Relaxed surfaces of Gd2CBr (R-3m)

Miller indices refer to the conventional cell with roughly a = 3.8 Å, c = 21.5 Å. A slab's termination, or an adsorbate's site, needn't be the most stable one. Unless it was free, the lattice is the bulk crystal's, which may come from another functional.

A (0001) slab (2 Br, 2 C and 4 Gd atoms, net moment 29.9 μB), relaxed in r2SCAN with the first 3 atoms held:
8
Lattice="3.7407 0 0 -1.8704 3.2395 0 0 0 27.4182" pbc="T T F"
Br 0 0 12.562
Gd 0 2.16 14.856
C 1.87 1.08 16.135
Gd 0 0 7.611
C 0 2.16 9.028
Gd 1.87 1.08 10.223
Gd 0 0 17.543
Br 0 2.16 19.505

A (10-14) slab (4 Br, 4 C and 8 Gd atoms, net moment 59.3 μB), relaxed in r2SCAN:
16
Lattice="3.7407 0 0 0 8.3501 0 0 0 24.2624" pbc="T T F"
Br 1.87 2.369 7.768
Gd 0 5.09 7.768
C 1.87 6.532 8.203
Gd 0 8.268 8.315
Gd 1.87 6.664 10.61
Br 0 4.128 10.651
C 0 8.323 10.767
Gd 1.87 1.632 10.973
Gd 0 0.044 13.29
C 1.87 1.703 13.496
Br 1.87 5.897 13.612
Gd 0 3.362 13.653
Gd 1.87 1.758 15.948
C 0 3.494 16.059
Gd 1.87 4.936 16.495
Br 0 7.657 16.495

A (01-12) slab (4 Br, 4 C and 8 Gd atoms, net moment 59.6 μB), relaxed in r2SCAN:
16
Lattice="3.7407 0 0 0 7.4653 0 0 0 27.5304" pbc="T T F"
Gd 0 5.663 7.848
Br 0 2.955 8.969
C 1.87 6.338 9.175
Gd 0 7.435 10.508
Gd 1.87 4.597 10.835
Br 1.87 1.831 12.202
C 0 5.605 12.206
Gd 1.87 6.497 13.606
Gd 0 3.748 13.924
Br 0 0.948 15.328
C 1.87 4.639 15.324
Gd 0 5.648 16.696
Gd 1.87 2.809 17.022
C 0 3.907 18.355
Br 1.87 7.29 18.562
Gd 1.87 4.582 19.682

A (0001) slab (4 Br, 4 C and 8 Gd atoms, net moment 59.9 μB), relaxed in r2SCAN:
16
Lattice="3.7407 0 0 0 6.4791 0 0 0 29.7122" pbc="T T F"
Br 0 0.087 7.89
Gd 0 2.159 9.936
Gd 1.87 5.35 9.901
C 1.87 1.061 11.295
C 0 4.341 11.364
Gd 1.87 3.24 12.547
Gd 0 6.476 12.538
Br 1.87 5.398 14.845
Br 0 2.161 14.868
Gd 1.87 1.083 17.174
Gd 0 4.318 17.165
C 1.87 3.218 18.348
C 0 0.018 18.417
Gd 0 2.209 19.811
Gd 1.87 5.4 19.776
Br 1.87 0.993 21.822

A (1 0 -1 10) slab (6 Br, 6 C and 12 Gd atoms, net moment 89.7 μB), relaxed in r2SCAN:
24
Lattice="3.7407 0 0 0 12.9489 0 0 0 25.3004" pbc="T T F"
Gd 0 8.64 7.854
Br 0 0.311 8.28
C 1.87 6.937 8.509
Gd 0 5.491 8.747
Gd 1.87 11.279 9.447
Br 1.87 3.223 9.893
C 0 9.645 10.081
Gd 1.87 8.116 10.602
Gd 0 1.031 11.224
Br 0 5.877 11.703
C 1.87 12.39 11.762
Gd 0 10.822 12.272
Gd 1.87 3.711 13.028
C 0 2.143 13.538
Br 1.87 8.656 13.597
Gd 1.87 0.553 14.076
Gd 0 6.417 14.698
C 1.87 4.887 15.22
Br 0 11.31 15.408
Gd 0 3.254 15.853
Gd 1.87 9.042 16.554
C 0 7.596 16.791
Br 1.87 1.272 17.021
Gd 1.87 5.893 17.447

A (2 0 -2 11) slab (9 Br, 9 C and 18 Gd atoms, net moment 134 μB), relaxed in r2SCAN with the first 16 atoms held:
36
Lattice="3.7407 0 0 -1.8704 18.5839 0 0 0 26.0215" pbc="T T F"
Gd 0 4.512 10.811
C 1.87 6.186 10.824
Gd 0 7.86 10.837
Br 1.87 2.058 11.447
Gd 1.87 14.839 12.057
C 0 16.513 12.07
Gd 1.87 18.187 12.083
Br 0 12.385 12.693
Gd 1.87 6.583 13.303
C 0 8.257 13.316
Gd 1.87 9.931 13.329
Br 0 4.128 13.939
Gd 0 16.91 14.548
C 0 0 14.561
Gd 1.87 1.674 14.574
Br 1.87 14.456 15.184
Br 0 7.951 7.684
Gd 1.87 2.527 8.371
Gd 1.87 5.799 8.371
C 0 3.992 8.489
Br 1.87 18.451 8.753
Gd 0 12.859 9.637
Gd 0 16.107 9.618
C 1.87 14.35 9.707
Br 1.87 10.323 10.162
Gd 0 12.004 15.698
C 1.87 10.356 15.758
Gd 0 8.654 15.877
Br 1.87 6.201 16.518
C 1.87 2.12 16.924
Gd 0 0.384 17.018
Gd 0 3.62 17.055
Br 0 16.603 17.859
C 0 12.507 18.024
Gd 1.87 10.71 18.187
Gd 1.87 13.971 18.247

A (10-17) slab (5 Br, 5 C and 10 Gd atoms, net moment 74.5 μB), relaxed in r2SCAN with the first 8 atoms held:
20
Lattice="3.7407 0 0 -1.8704 10.4021 0 0 0 25.6224" pbc="T T F"
Gd 0 7.357 10.861
C 1.87 5.694 11.048
Gd 0 4.031 11.236
Br 1.87 1.67 12.161
Gd 1.87 9.711 13.086
C 0 8.048 13.274
Gd 1.87 6.385 13.461
Br 0 4.024 14.387
Br 0 7.047 7.708
Gd 1.87 5.003 8.667
C 0 3.21 8.994
Gd 1.87 1.753 9.111
Br 1.87 9.699 9.888
Gd 1.87 1.655 15.19
C 0 0.023 15.445
Gd 0 8.755 15.767
Br 1.87 6.399 16.699
C 1.87 2.428 17.441
Gd 0 3.911 17.477
Gd 0 0.664 17.816
